Computed properties of SrCa3As2H2 (Fmmm)

This crystal was modelled from Sr2AsH (P4/mmm; itself a randomly generated crystal) by replacing 75% of the Sr by Ca in an ordered pattern.

How was it computed?
We optimised the atoms and lattice with plane-wave PBEsol in VASP, keeping the symmetry. For comparison we relaxed it with the machine-learned potential MACE-MPA-0.

Computing times, on virtual CPUs of a shared server
Method | k-points | One run
PBEsol (VASP) | 7×7×7 | 2.8 min on 2 CPUs
MACE-MPA-0 | n/a | under 1 s on 1 CPU
One run is the wall time to compute the 8-atom cell from scratch, at fixed geometry with those k-points, plus any analysis of its bands, orbitals and charges, which differs between methods.

Where are the atoms?
data_SrCa3As2H2
_symmetry_space_group_name_H-M 'Fmmm'
_symmetry_Int_Tables_number 69
_cell_length_a 7.794
_cell_length_b 9.497
_cell_length_c 9.69
_cell_angle_alpha 90
_cell_angle_beta 90
_cell_angle_gamma 90
loop_
_atom_site_label
_atom_site_fract_x
_atom_site_fract_y
_atom_site_fract_z
H1 0 0.2592 0
As1 0.25 0 0.25
Ca1 0 0 0.5
Sr1 0 0 0
Ca2 0 0.25 0.25

Sr has 4 As at 3.11 and 2 H at 2.46 Å; Ca has 4 As at 3.07 to 3.11 and 2 H at 2.29 to 2.42 Å.

What does the calculation predict?
Property | Method and value
Formation energy (eV/atom) | PBEsol gives −0.891, MACE-MPA-0 gives −0.892
Volume per atom (Å³) | PBEsol gives 22.41, MACE-MPA-0 gives 23.03
Bulk modulus (GPa) | MACE-MPA-0 gives 48

It has no band gap in PBEsol.

What is known of its stability?
At 0 K, MACE-MPA-0 finds no imaginary vibration in a supercell of 64 atoms. Its PBEsol energy of mixing from Sr2AsH and Ca2AsH in the P4/mmm structure is +15 meV/atom.